Relaxed point defects in InLiSeS15Mg14 (Cm)

Each is one defect in a periodic cell, named by the atoms that it adds and removes. Nearby atoms may have rearranged, and its site needn't be the most stable one. Unless it was free, the lattice is the bulk crystal's, which may come from another functional.

In in place of one Se atom (In5Li4Mg56S60Se3, charge +3), loosely relaxed in r2SCAN:
128
Lattice="8.0376 -8.0418 0.0047 8.0376 8.0418 0.0047 0.0135 0 22.6665" pbc="T T T"
In 12.051 -3.99 0.045
In 8.132 -0.008 0.038
In 12.054 3.981 0.037
In 3.199 -0.013 0.419
Se 6.127 -4.012 1.448
S 5.862 -0.003 1.353
Se 6.132 4.008 1.449
S 10.011 4.068 1.446
S 10.01 -4.053 1.457
Se 10.18 0.011 1.486
S 14.144 0 1.482
Mg 6.029 -1.957 2.943
Mg 6.028 1.955 2.942
Mg 10.052 -2.068 2.977
Mg 14.063 -1.981 2.967
Mg 14.064 1.981 2.969
Mg 10.049 2.093 2.977
Mg 10.053 -5.665 3.225
Mg 10.05 5.71 3.19
S 4.042 -1.964 4.341
S 8.028 -2.012 4.314
S 12.062 -2.011 4.336
S 8.026 2.02 4.313
S 12.059 2.017 4.332
S 8.019 -6.037 4.364
S 4.047 1.975 4.351
S 8.022 6.05 4.354
Mg 8.037 -8.039 5.839
Mg 4.041 -4.028 5.794
Mg 8.001 -3.993 5.813
Mg 8.045 0.005 5.775
Mg 12.039 0.004 5.79
Mg 4.051 4.038 5.805
Mg 8.01 4.006 5.804
Mg 4.009 0.002 5.855
S 10.045 -4.024 7.126
S 10.045 4.027 7.128
S 6.015 -4.015 7.179
S 2 0 7.187
S 6.041 0.002 7.162
S 10.036 0.002 7.154
S 14.048 0.002 7.163
S 6.028 4.024 7.18
Mg 10.035 -6.014 8.604
Mg 6.02 -2.003 8.609
Mg 10.037 -2.012 8.583
Mg 14.051 -2.001 8.613
Mg 6.024 2.008 8.607
Mg 10.036 2.016 8.584
Mg 14.048 2.007 8.61
Mg 10.035 6.015 8.607
S 8.024 -6.026 9.979
S 4.006 -2.015 9.981
S 8.033 -2.016 9.976
S 12.035 -2.014 9.98
S 4.007 2.016 9.977
S 8.034 2.015 9.978
S 12.035 2.014 9.981
S 8.025 6.028 9.983
Mg 8.02 -4.02 11.396
Mg 12.036 -4.018 11.401
Mg 4.006 0.002 11.383
Mg 8.02 -0.001 11.381
Mg 12.029 0 11.388
Mg 16.061 0.002 11.392
Mg 8.021 4.02 11.397
Mg 12.036 4.017 11.402
S 6.01 -4.02 12.801
S 10.025 -4.018 12.81
S 1.998 -0.001 12.784
S 6.012 -0.002 12.794
S 10.018 -0.002 12.792
S 14.044 -0.002 12.785
S 6.01 4.016 12.8
S 10.025 4.014 12.812
Mg 10.033 -6.04 14.178
Mg 6.009 -2.011 14.184
Mg 10.005 -1.998 14.187
Mg 14.038 -2.007 14.177
Mg 6.008 2.006 14.184
Mg 10.006 1.994 14.188
Mg 14.038 2.002 14.178
Mg 10.033 6.038 14.177
S 8.018 -6.048 15.594
S 4.001 -2.018 15.62
S 8.001 -1.997 15.642
S 12.021 -1.996 15.598
S 4.001 2.011 15.62
S 8.001 1.989 15.641
S 12.022 1.989 15.6
S 8.018 6.041 15.594
Mg 8.035 -4.043 16.946
Mg 8.033 4.034 16.944
Mg 12.001 -3.997 16.952
Mg 3.99 -0.004 16.968
Mg 8.005 -0.004 17.035
Mg 12.02 -0.004 16.989
Mg 16.03 -0.003 16.978
Mg 12.002 3.99 16.954
S 6.003 -4.089 18.365
S 10.014 -4.014 18.438
S 1.987 -0.005 18.4
S 14.029 -0.003 18.445
S 10.011 4.002 18.436
S 6.001 4.083 18.365
S 5.949 -0.004 18.541
S 10.025 -0.005 18.452
Mg 10.015 -6.044 19.735
Mg 6.034 -2.144 19.692
Mg 6.026 2.138 19.686
Mg 10.016 6.032 19.732
Mg 10.007 -2.007 19.814
Mg 14.019 -2.007 19.791
Mg 10 1.996 19.814
Mg 14.021 2.001 19.791
S 8.045 -5.993 21.222
S 7.951 -1.999 21.24
S 12.028 -2.025 21.241
S 7.94 1.983 21.238
S 12.026 2.013 21.237
S 8.046 5.984 21.217
S 3.984 -1.926 21.277
S 3.976 1.918 21.284
Li 5.596 0.009 21.429
In 15.915 -0.007 22.498
Li 8.126 -3.999 22.613
Li 12.197 -0.005 22.599
Li 8.124 3.986 22.604

In in place of one Se atom (In5Li4Mg56S60Se3, charge -1, atomic moments summing to 0.8 μB), loosely relaxed in r2SCAN:
128
Lattice="8.0376 -8.0418 0.0047 8.0376 8.0418 0.0047 0.0135 0 22.6665" pbc="T T T"
In 11.996 -4.036 0.006
Se 6.093 -4.016 1.434
S 6.112 0 1.431
Se 10.207 -0.001 1.427
S 14.045 -0.001 1.448
Se 6.093 4.015 1.434
S 10.004 -3.996 1.487
In 2.496 -0.002 1.485
S 10.003 3.994 1.487
Mg 6.017 -1.953 2.912
Mg 10.069 -2.043 2.931
Mg 14.085 -1.922 2.893
Mg 14.085 1.92 2.893
Mg 6.016 1.953 2.912
Mg 10.069 2.041 2.932
Mg 10.114 -5.882 3.088
Mg 10.113 5.88 3.089
S 8.048 -2.009 4.334
S 8.048 2.007 4.334
S 8.02 -5.986 4.383
S 12.079 -1.995 4.353
S 12.079 1.994 4.353
S 8.02 5.984 4.383
S 4.115 -2.068 4.466
S 4.115 2.066 4.466
Mg 0.027 -0.001 5.711
Mg 8.059 -0.001 5.735
Mg 8.024 -3.99 5.774
Mg 12.118 -3.959 5.809
Mg 4.037 -0.001 5.764
Mg 12.067 -0.001 5.755
Mg 8.024 3.988 5.774
Mg 12.118 3.958 5.809
S 6.059 -4.032 7.231
S 10.06 -4.001 7.163
S 2.016 0 7.156
S 6.062 -0.001 7.174
S 10.056 -0.001 7.167
S 14.087 -0.001 7.16
S 6.059 4.031 7.231
S 10.06 4 7.163
Mg 10.054 -6.024 8.549
Mg 10.054 6.023 8.549
Mg 6.037 -2 8.581
Mg 10.053 -2.004 8.573
Mg 14.087 -1.986 8.588
Mg 6.037 1.999 8.581
Mg 10.053 2.002 8.573
Mg 14.087 1.985 8.588
S 8.058 -6.038 9.979
S 4.016 -2.009 9.968
S 8.048 -2.008 9.983
S 12.062 -2.006 9.979
S 4.016 2.008 9.967
S 8.048 2.008 9.983
S 12.062 2.005 9.979
S 8.058 6.036 9.979
Mg 8.036 -4.025 11.375
Mg 12.052 -4.022 11.375
Mg 0.007 -0.001 11.377
Mg 4.008 0 11.37
Mg 8.035 0 11.381
Mg 12.051 0 11.384
Mg 8.036 4.024 11.375
Mg 12.052 4.021 11.375
S 6.024 -4.022 12.773
S 10.041 -4.025 12.779
S 2.007 0 12.777
S 6.019 0 12.769
S 10.04 0 12.779
S 14.063 0 12.776
S 6.023 4.021 12.773
S 10.041 4.024 12.779
Mg 10.03 -6.037 14.187
Mg 6.01 -2.009 14.178
Mg 10.026 -2.011 14.179
Mg 14.051 -2.009 14.185
Mg 6.01 2.008 14.178
Mg 10.026 2.011 14.179
Mg 14.051 2.009 14.185
Mg 10.03 6.036 14.187
S 8.019 -6.046 15.578
S 4.001 -2.003 15.572
S 8.017 -2.002 15.575
S 12.033 -2.015 15.568
S 4.001 2.003 15.572
S 8.017 2.001 15.575
S 12.033 2.015 15.568
S 8.019 6.045 15.578
Mg 8.018 -4.026 16.97
Mg 12.019 -4.026 16.982
Mg 3.998 0 16.997
Mg 8.009 0 17.004
Mg 12.019 0 16.971
Mg 16.038 0 17.03
Mg 8.018 4.025 16.971
Mg 12.019 4.026 16.982
S 6.003 -4.019 18.333
S 6.003 4.019 18.333
S 10.012 -4.015 18.369
S 1.995 0 18.383
S 5.999 0 18.406
S 10.027 0 18.386
S 13.996 0 18.379
S 10.012 4.015 18.369
Mg 9.972 -6.028 19.81
Mg 6.024 -2.051 19.779
Mg 10.023 -2.017 19.797
Mg 14.011 -2.029 19.786
Mg 10.023 2.017 19.797
Mg 14.011 2.029 19.786
Mg 6.024 2.051 19.779
Mg 9.972 6.028 19.811
S 7.951 -5.957 21.109
S 4.004 -2.039 21.141
S 4.004 2.038 21.141
S 7.951 5.958 21.109
S 8.024 -2.023 21.197
S 12.01 -2.018 21.203
S 8.024 2.023 21.198
S 12.01 2.017 21.203
Li 4.481 0 22.331
Li 8.126 -4.061 22.57
In 8.119 0 22.639
Li 12.24 -0.001 22.573
Li 8.126 4.061 22.571
In 0.198 0.001 22.663
In 12.009 4.034 22.671

In in place of one Se atom (In5Li4Mg56S60Se3, charge -3), loosely relaxed in r2SCAN:
128
Lattice="8.0376 -8.0418 0.0047 8.0376 8.0418 0.0047 0.0135 0 22.6665" pbc="T T T"
In 0.379 -0.129 0.1
In 3.627 -2.572 0.73
Se 5.901 -3.908 1.375
S 6.206 0.001 1.394
Se 10.286 -0.033 1.445
S 14.13 0.027 1.45
Se 6.03 4.025 1.414
S 9.925 -4.008 1.48
In 2.67 -0.059 1.627
S 9.773 3.969 1.657
Mg 14.025 2.021 2.788
Mg 10.031 -2.062 2.917
Mg 6.042 -1.954 2.93
Mg 14.029 -1.903 2.863
Mg 5.957 1.939 2.857
Mg 10.045 2.01 2.94
Mg 2.121 2.101 3.023
Mg 9.847 5.936 3.174
S 7.998 -5.952 4.318
S 8.046 -2.007 4.379
S 12.028 -2.006 4.368
S 7.992 1.954 4.358
S 12.073 1.968 4.363
S 4.089 -2.1 4.49
S 4.122 2.096 4.51
S 7.808 5.942 4.53
Mg 8.031 -8.003 5.639
Mg 8.012 -4.013 5.748
Mg 3.975 -0.019 5.694
Mg 12.055 -0.011 5.742
Mg 12.11 -3.95 5.823
Mg 8.022 -0.013 5.756
Mg 7.963 3.911 5.792
Mg 12.106 3.939 5.781
S 1.968 -0.004 7.138
S 6.051 -4.058 7.236
S 10.038 -4.014 7.184
S 6.009 -0.024 7.183
S 10.041 -0.01 7.186
S 14.068 0.009 7.175
S 10.035 3.974 7.162
S 6.023 4.002 7.3
Mg 2.001 1.995 8.527
Mg 10.032 6.015 8.502
Mg 6.018 -2.023 8.557
Mg 10.038 -2.015 8.566
Mg 14.089 -1.981 8.575
Mg 6.005 1.956 8.589
Mg 10.043 1.992 8.568
Mg 14.076 1.976 8.59
S 8.052 -6.053 9.99
S 3.993 -2.029 9.95
S 8.03 -2.022 9.983
S 12.056 -2.013 9.976
S 3.988 1.98 9.981
S 8.035 1.983 9.988
S 12.051 1.994 9.986
S 8.059 6.025 9.98
Mg 8.04 -4.036 11.371
Mg 4.004 -0.032 11.362
Mg 8.038 -0.02 11.384
Mg 12.053 -0.013 11.378
Mg 4.017 4.006 11.352
Mg 8.04 4.008 11.364
Mg 12.049 4.013 11.363
Mg 8.055 8.024 11.384
S 6.022 -4.033 12.755
S 10.052 -4.038 12.765
S 2.018 -0.025 12.778
S 6.016 -0.023 12.758
S 10.049 -0.015 12.773
S 14.067 -0.017 12.764
S 6.025 4.004 12.752
S 10.047 4.009 12.768
Mg 6.024 -2.03 14.183
Mg 10.053 -2.029 14.181
Mg 2.02 1.99 14.18
Mg 6.022 1.992 14.169
Mg 10.058 2 14.185
Mg 14.061 1.998 14.178
Mg 6.026 6.013 14.174
Mg 10.06 6.011 14.201
S 8.038 -6.054 15.532
S 8.04 -2.023 15.541
S 8.035 1.992 15.531
S 8.035 6.028 15.539
S 4.03 -2.035 15.571
S 12.057 -2.031 15.553
S 4.026 1.987 15.557
S 12.062 1.997 15.558
Mg 8.054 -4.045 16.965
Mg 4.031 -0.023 17.012
Mg 8.059 -0.01 16.981
Mg 12.066 -0.015 16.998
Mg 16.042 -0.009 17.005
Mg 4.016 3.998 16.99
Mg 8.051 4.012 16.959
Mg 12.076 3.997 17.034
S 6.079 -4.069 18.326
S 10.042 -4.027 18.343
S 1.994 -0.001 18.309
S 6.061 -0.008 18.343
S 10.056 -0.02 18.341
S 6.045 4.026 18.304
S 10.032 3.982 18.318
S 14.047 -0.023 18.366
Mg 6.096 2.036 19.747
Mg 9.978 -6.059 19.804
Mg 6.088 -2.077 19.764
Mg 10.081 -2.016 19.79
Mg 14.053 -2.032 19.819
Mg 10.163 1.995 19.844
Mg 10.015 6.006 19.76
Mg 13.999 1.992 19.904
S 4.048 -1.887 20.945
S 4.046 2.118 21.026
S 8.018 5.905 21.094
S 8.02 -6.058 21.16
S 8.087 -2.049 21.169
S 12.04 -2.014 21.211
S 8.073 1.977 21.153
S 12.049 2.054 21.189
Li 4.44 0.144 22.283
Li 12.316 0.128 22.51
Li 7.989 -4.084 22.571
In 8.216 -0.02 22.627
Li 8.135 3.988 22.57
In 11.939 -4.06 22.669

In in place of one Se atom (In5Li4Mg56S60Se3, charge +2, atomic moments summing to 0.6 μB), loosely relaxed in r2SCAN:
128
Lattice="8.0376 -8.0418 0.0047 8.0376 8.0418 0.0047 0.0135 0 22.6665" pbc="T T T"
In 12.038 -3.999 0.037
In 12.036 3.997 0.036
In 8.21 0.001 0.052
In 3.023 -0.005 0.596
Se 6.12 -4.013 1.446
S 6.051 0 1.401
S 14.181 0 1.439
Se 6.119 4.013 1.444
S 10 -4.072 1.455
Se 10.276 0 1.479
S 10.001 4.072 1.458
Mg 6.075 -1.955 2.932
Mg 14.097 -1.941 2.919
Mg 14.096 1.94 2.921
Mg 6.072 1.956 2.93
Mg 10.085 -2.081 2.957
Mg 10.083 2.08 2.959
Mg 10.107 -5.766 3.149
Mg 10.11 5.764 3.154
S 8.063 -6.048 4.338
S 8.069 -2.021 4.324
S 12.099 -2.012 4.328
S 8.066 2.021 4.323
S 12.097 2.012 4.329
S 8.064 6.048 4.338
S 4.09 -1.981 4.364
S 4.087 1.979 4.36
Mg 4.075 -4.042 5.783
Mg 8.038 -4.014 5.782
Mg 0.021 0 5.802
Mg 4.037 0 5.836
Mg 8.07 0 5.759
Mg 12.06 -0.001 5.765
Mg 4.073 4.04 5.78
Mg 8.037 4.014 5.782
S 10.071 -4.025 7.13
S 10.07 4.025 7.13
S 6.053 -4.025 7.178
S 2.019 0.001 7.181
S 6.065 0 7.165
S 10.06 0 7.155
S 14.069 -0.001 7.156
S 6.051 4.023 7.176
Mg 10.046 -6.016 8.591
Mg 6.034 -2.009 8.593
Mg 10.047 -2.015 8.571
Mg 14.06 -2.002 8.596
Mg 6.034 2.009 8.593
Mg 10.047 2.015 8.571
Mg 14.061 2 8.597
Mg 10.045 6.017 8.59
S 8.033 -6.03 9.977
S 4.016 -2.016 9.975
S 8.043 -2.016 9.975
S 12.045 -2.013 9.979
S 4.016 2.015 9.976
S 8.043 2.016 9.976
S 12.045 2.012 9.979
S 8.033 6.029 9.977
Mg 8.017 -4.022 11.391
Mg 12.032 -4.018 11.398
Mg 4 -0.001 11.38
Mg 8.018 0 11.377
Mg 12.026 0 11.388
Mg 16.057 -0.001 11.389
Mg 8.016 4.022 11.391
Mg 12.032 4.018 11.397
S 6.005 -4.019 12.795
S 10.018 -4.02 12.804
S 1.989 -0.001 12.783
S 6.008 -0.001 12.785
S 10.014 -0.001 12.791
S 14.04 -0.001 12.786
S 6.005 4.019 12.795
S 10.018 4.019 12.803
Mg 10.01 -6.039 14.188
Mg 5.992 -2.008 14.187
Mg 9.989 -2.003 14.193
Mg 14.025 -2.007 14.188
Mg 5.992 2.007 14.187
Mg 9.989 2.001 14.192
Mg 14.025 2.006 14.187
Mg 10.009 6.037 14.189
S 7.997 -6.04 15.601
S 3.981 -2.008 15.605
S 7.983 -1.997 15.632
S 12.004 -2.005 15.593
S 3.981 2.007 15.604
S 7.983 1.995 15.632
S 12.004 2.003 15.592
S 7.997 6.039 15.602
Mg 7.996 -4.032 16.978
Mg 11.982 -4.01 16.968
Mg 3.961 0 16.984
Mg 7.97 -0.001 17.043
Mg 11.985 0 16.983
Mg 16.007 0 17.005
Mg 7.996 4.03 16.978
Mg 11.982 4.008 16.968
S 5.962 -4.048 18.382
S 9.993 -4.019 18.425
S 1.965 -0.001 18.406
S 9.996 0.001 18.439
S 13.981 0 18.414
S 5.961 4.046 18.383
S 9.993 4.018 18.424
S 5.924 0 18.514
Mg 5.976 -2.101 19.748
Mg 9.954 -6.039 19.775
Mg 9.968 -2.01 19.81
Mg 13.987 -2.003 19.791
Mg 9.969 2.012 19.812
Mg 13.986 2.002 19.791
Mg 5.975 2.099 19.75
Mg 9.953 6.037 19.775
S 7.962 -5.957 21.162
S 7.937 -1.983 21.24
S 11.985 -2.033 21.226
S 7.938 1.986 21.241
S 11.986 2.032 21.227
S 7.962 5.958 21.163
S 3.921 -1.882 21.337
S 3.922 1.88 21.337
Li 5.51 -0.002 21.697
In 0.068 0.001 22.531
Li 8.106 -4.021 22.572
Li 12.294 -0.001 22.575
Li 8.107 4.023 22.574

In in place of one Se atom (In5Li4Mg56S60Se3, charge -2, atomic moments summing to 0.4 μB), relaxed in r2SCAN:
128
Lattice="8.0376 -8.0418 0.0047 8.0376 8.0418 0.0047 0.0135 0 22.6665" pbc="T T T"
In 3.658 -2.678 0.669
Se 5.932 -3.904 1.399
Se 10.239 -0.062 1.437
S 6.151 0.026 1.429
S 14.141 0.021 1.428
Se 6.045 4.034 1.418
S 9.959 -4.052 1.472
In 2.579 -0.152 1.565
S 9.789 3.929 1.632
Mg 14.046 2.004 2.794
Mg 10.037 -2.096 2.915
Mg 6.045 -1.941 2.945
Mg 14.056 -1.898 2.863
Mg 6.028 1.976 2.899
Mg 10.059 1.972 2.941
Mg 2.126 2.078 3.023
Mg 9.963 5.77 3.218
S 8.023 -5.986 4.313
S 12.05 -2.001 4.346
S 12.087 1.973 4.35
S 8.052 -2.009 4.375
S 8.029 1.975 4.377
S 4.08 -2.073 4.495
S 4.129 2.075 4.478
S 7.898 5.988 4.479
Mg 8.021 -7.998 5.702
Mg 8.025 -4.026 5.741
Mg 12.054 -0.011 5.741
Mg 12.104 -3.955 5.802
Mg 4.007 0.002 5.752
Mg 8.038 -0.013 5.765
Mg 12.11 3.937 5.792
Mg 7.98 3.956 5.794
S 1.98 0.006 7.149
S 6.06 -4.055 7.217
S 10.046 -4.014 7.167
S 6.029 -0.017 7.189
S 10.051 -0.008 7.18
S 14.06 0.007 7.177
S 10.045 3.987 7.156
S 6.026 4.017 7.263
Mg 10.041 -6.032 8.548
Mg 10.038 6.019 8.522
Mg 6.028 -2.026 8.566
Mg 10.041 -2.017 8.567
Mg 14.079 -1.986 8.586
Mg 6.016 1.979 8.588
Mg 10.044 1.997 8.569
Mg 14.072 1.984 8.595
S 4.002 -2.026 9.949
S 8.048 -6.049 9.986
S 8.036 -2.022 9.981
S 12.052 -2.014 9.978
S 3.998 1.99 9.976
S 8.038 1.995 9.983
S 12.05 2.001 9.983
S 8.055 6.027 9.975
Mg 8.037 -4.034 11.378
Mg 4.009 -0.026 11.363
Mg 8.036 -0.014 11.381
Mg 12.05 -0.01 11.381
Mg 4.015 4.01 11.364
Mg 8.041 4.013 11.372
Mg 12.049 4.017 11.372
Mg 8.051 8.026 11.384
S 6.022 -4.032 12.761
S 10.048 -4.036 12.77
S 2.017 -0.027 12.773
S 6.018 -0.023 12.76
S 10.044 -0.012 12.772
S 14.065 -0.015 12.764
S 6.025 4.009 12.758
S 10.046 4.012 12.773
Mg 6.026 -2.028 14.188
Mg 10.046 -2.023 14.182
Mg 2.017 1.987 14.174
Mg 6.02 1.993 14.168
Mg 10.05 2 14.184
Mg 14.061 1.997 14.18
Mg 6.024 6.018 14.179
Mg 10.051 6.014 14.205
S 8.039 -6.054 15.538
S 8.029 1.991 15.539
S 4.025 -2.033 15.574
S 8.04 -2.017 15.558
S 12.052 -2.027 15.559
S 4.021 1.987 15.558
S 12.057 1.997 15.557
S 8.028 6.029 15.56
Mg 8.052 -4.048 16.964
Mg 12.04 -4.041 16.983
Mg 4.025 -0.022 17.003
Mg 8.053 -0.002 16.99
Mg 12.053 -0.01 16.993
Mg 16.037 -0.002 17.01
Mg 8.037 4.003 16.964
Mg 12.066 3.996 17.02
S 6.069 -4.073 18.324
S 1.994 0.005 18.325
S 6.022 4.014 18.318
S 10.025 3.974 18.325
S 10.039 -4.018 18.361
S 6.047 -0.005 18.359
S 10.051 -0.007 18.362
S 14.032 -0.008 18.375
Mg 6.09 -2.083 19.739
Mg 10.004 5.999 19.737
Mg 9.981 -6.047 19.794
Mg 10.059 -2.002 19.792
Mg 14.032 -2.028 19.786
Mg 6.056 2.034 19.759
Mg 10.15 2.002 19.86
Mg 13.959 2.004 19.898
S 4.044 -1.907 20.94
S 8.003 -6.036 21.143
S 4.017 2.087 21.104
S 7.997 5.901 21.072
S 8.063 -2.043 21.188
S 12.034 -1.981 21.204
S 8.041 1.984 21.167
S 12.031 2.103 21.228
Li 4.519 0.07 22.233
Li 12.288 0.154 22.51
Li 8.008 -4.081 22.576
In 11.97 -4.001 22.65
In 0.308 -0.095 22.644
In 8.166 -0.008 22.626
Li 8.12 4 22.559

In in place of one Li atom (In5Li3Mg56S60Se4, charge +2), relaxed in r2SCAN:
128
Lattice="8.0376 -8.0418 0.0047 8.0376 8.0418 0.0047 0.0135 0 22.6665" pbc="T T T"
In 12.038 -3.907 0.067
In 12.038 3.907 0.067
Se 6.14 -4.018 1.439
Se 6.14 4.018 1.438
S 10.017 -4.016 1.46
Se 1.976 0.001 1.501
S 6.056 0 1.451
Se 10.134 0 1.452
S 14.04 0 1.466
S 10.017 4.017 1.46
Mg 10.062 -5.887 3.022
Mg 10.052 -2.061 2.967
Mg 6.034 -2.018 3.003
Mg 14.077 -1.955 2.964
Mg 6.034 2.018 3.002
Mg 14.076 1.955 2.965
Mg 10.052 2.061 2.967
Mg 10.062 5.887 3.021
S 8.045 -6.026 4.341
S 4.03 -1.997 4.349
S 8.045 -2.013 4.34
S 12.066 -2.003 4.333
S 4.03 1.998 4.349
S 8.044 2.013 4.34
S 12.065 2.003 4.333
S 8.045 6.026 4.34
Mg 4.04 -4.036 5.778
Mg 8.034 -4.019 5.792
Mg 0.019 0 5.777
Mg 4.018 0 5.807
Mg 8.057 0 5.783
Mg 12.056 0 5.779
Mg 4.041 4.036 5.778
Mg 8.034 4.02 5.792
S 10.058 -4.02 7.144
S 14.074 0 7.146
S 10.058 4.02 7.144
S 6.033 -4.021 7.164
S 2.012 0 7.166
S 6.042 0 7.152
S 10.056 0 7.161
S 6.033 4.021 7.164
Mg 10.053 -6.024 8.583
Mg 6.035 -2.008 8.583
Mg 10.055 -2.013 8.578
Mg 14.071 -2.003 8.582
Mg 6.035 2.008 8.583
Mg 10.055 2.013 8.578
Mg 14.071 2.003 8.582
Mg 10.053 6.023 8.583
S 8.042 -6.03 9.965
S 4.024 -2.011 9.965
S 8.046 -2.011 9.965
S 12.062 -2.009 9.968
S 4.024 2.011 9.965
S 8.046 2.011 9.965
S 12.062 2.01 9.968
S 8.042 6.03 9.965
Mg 8.041 -4.021 11.371
Mg 12.061 -4.019 11.375
Mg 4.022 0 11.369
Mg 8.045 0 11.37
Mg 12.059 0 11.374
Mg 16.079 0 11.374
Mg 8.041 4.021 11.371
Mg 12.061 4.019 11.375
S 6.032 -4.023 12.774
S 10.049 -4.019 12.777
S 2.011 0 12.77
S 6.033 0 12.771
S 10.05 0 12.777
S 14.069 0 12.778
S 6.032 4.023 12.774
S 10.049 4.019 12.777
Mg 10.046 -6.031 14.161
Mg 6.034 -2.011 14.158
Mg 10.051 -2.009 14.166
Mg 14.067 -2.009 14.168
Mg 6.033 2.011 14.158
Mg 10.05 2.009 14.166
Mg 14.067 2.01 14.168
Mg 10.047 6.032 14.161
S 8.039 -6.035 15.588
S 4.021 -2.015 15.576
S 8.039 -2.006 15.588
S 12.058 -2.011 15.59
S 4.021 2.016 15.576
S 8.039 2.007 15.588
S 12.058 2.012 15.59
S 8.039 6.036 15.588
Mg 8.043 -4.021 16.95
Mg 4.024 0.001 16.93
Mg 8.043 4.022 16.95
Mg 12.055 -4.021 16.961
Mg 8.047 0 16.965
Mg 12.062 0.001 16.962
Mg 16.062 0.001 16.971
Mg 12.055 4.022 16.961
S 6.033 -4.018 18.389
S 10.044 -4.024 18.406
S 2.028 0.001 18.382
S 6.011 0 18.396
S 10.058 0.001 18.398
S 14.057 0.001 18.416
S 6.034 4.019 18.389
S 10.044 4.025 18.406
Mg 9.982 -6.042 19.732
Mg 6.095 -2.014 19.728
Mg 6.096 2.015 19.727
Mg 9.982 6.043 19.732
Mg 10.049 -2.006 19.768
Mg 14.061 -2.022 19.771
Mg 10.05 2.007 19.768
Mg 14.062 2.023 19.771
S 8.034 -6 21.204
S 4.022 -2.034 21.202
S 8.039 -2.041 21.201
S 12.054 -1.996 21.199
S 4.023 2.033 21.202
S 8.04 2.043 21.201
S 12.055 1.997 21.199
S 8.033 6.003 21.204
Li 8.156 -4.018 22.594
In 4.069 0 22.636
In 8.14 0.001 22.561
Li 12.158 0 22.599
In 15.939 0.001 22.567
Li 8.156 4.021 22.594

In in place of one Li atom (In5Li3Mg56S60Se4, charge +1, atomic moments summing to 0.7 μB), relaxed in r2SCAN:
128
Lattice="8.0376 -8.0418 0.0047 8.0376 8.0418 0.0047 0.0135 0 22.6665" pbc="T T T"
In 12.025 -3.891 0.022
In 12.025 3.892 0.022
Se 6.118 -4.029 1.437
Se 6.119 4.029 1.437
S 10.019 -4.003 1.46
Se 1.95 0.001 1.514
Se 10.189 0.001 1.46
S 14.009 0.001 1.472
S 10.019 4.003 1.46
S 6.215 0 1.62
Mg 10.044 -5.908 2.991
Mg 10.06 -2.06 2.964
Mg 6.067 -2.026 3.018
Mg 14.071 -1.953 2.959
Mg 6.067 2.027 3.019
Mg 14.071 1.954 2.96
Mg 10.06 2.06 2.964
Mg 10.043 5.909 2.991
S 4.025 -2.004 4.345
S 4.025 2.005 4.345
S 8.036 -6.017 4.361
S 8.074 -2.035 4.384
S 12.068 -2.006 4.358
S 8.074 2.036 4.384
S 12.068 2.007 4.358
S 8.035 6.016 4.361
Mg 4.038 -4.025 5.773
Mg 8.041 -4.03 5.809
Mg 0.017 0 5.763
Mg 4.017 0 5.778
Mg 8.062 0 5.775
Mg 12.057 0 5.781
Mg 4.038 4.025 5.773
Mg 8.041 4.03 5.809
S 6.03 -4.02 7.18
S 10.066 -4.026 7.17
S 2.014 0 7.166
S 6.038 0 7.151
S 10.057 0 7.177
S 14.077 0 7.161
S 6.029 4.02 7.18
S 10.066 4.026 7.17
Mg 2.018 -2.009 8.577
Mg 6.034 -2.003 8.576
Mg 10.055 -2.014 8.579
Mg 14.071 -2.003 8.581
Mg 2.018 2.01 8.577
Mg 6.034 2.003 8.576
Mg 10.055 2.014 8.579
Mg 14.071 2.004 8.581
S 8.043 -6.031 9.971
S 4.025 -2.008 9.97
S 8.043 -2.01 9.97
S 12.062 -2.009 9.975
S 4.025 2.009 9.97
S 8.043 2.011 9.97
S 12.062 2.01 9.975
S 8.043 6.032 9.971
Mg 8.041 -4.02 11.372
Mg 12.061 -4.02 11.374
Mg 4.022 0 11.37
Mg 8.044 0 11.371
Mg 12.06 0 11.374
Mg 16.079 0 11.377
Mg 8.041 4.021 11.372
Mg 12.061 4.021 11.374
S 6.031 -4.021 12.771
S 10.051 -4.02 12.773
S 2.014 0 12.767
S 6.03 0 12.766
S 10.052 0 12.772
S 14.068 0 12.774
S 6.031 4.021 12.771
S 10.051 4.021 12.773
Mg 10.053 -6.032 14.165
Mg 2.015 -2.009 14.16
Mg 6.026 -2.008 14.161
Mg 10.051 -2.008 14.168
Mg 14.067 -2.009 14.169
Mg 6.026 2.009 14.161
Mg 10.051 2.009 14.168
Mg 14.067 2.009 14.168
S 8.042 -6.04 15.568
S 4.021 -2.011 15.577
S 8.034 -1.998 15.567
S 12.059 -2.012 15.577
S 4.02 2.012 15.577
S 8.034 1.998 15.567
S 12.059 2.013 15.577
S 8.042 6.04 15.568
Mg 8.037 -4.017 16.931
Mg 8.037 4.018 16.931
Mg 12.053 -4.019 16.973
Mg 4.023 0.001 16.962
Mg 8.031 0 16.975
Mg 12.06 0 16.962
Mg 16.072 0 16.974
Mg 12.053 4.02 16.973
S 6.046 -4.03 18.361
S 10.022 -3.999 18.367
S 2.017 0 18.387
S 6.014 0 18.41
S 10.051 0 18.375
S 14.061 0 18.389
S 6.046 4.031 18.361
S 10.023 4 18.367
Mg 9.968 -6.01 19.731
Mg 9.968 6.01 19.731
Mg 6.071 -2.038 19.753
Mg 10.041 -1.998 19.773
Mg 14.056 -2.016 19.771
Mg 6.071 2.039 19.753
Mg 10.041 1.999 19.773
Mg 14.056 2.017 19.771
S 3.983 -2.195 21.098
S 3.983 2.195 21.098
S 8.013 -6.011 21.204
S 8.041 -2.023 21.21
S 12.05 -1.945 21.183
S 12.05 1.945 21.183
S 8.041 2.024 21.21
S 8.013 6.012 21.204
Li 8.147 -4.019 22.594
In 4.171 0 22.59
In 8.134 0.001 22.63
Li 12.168 0 22.595
In 15.951 0 22.609
Li 8.148 4.02 22.594
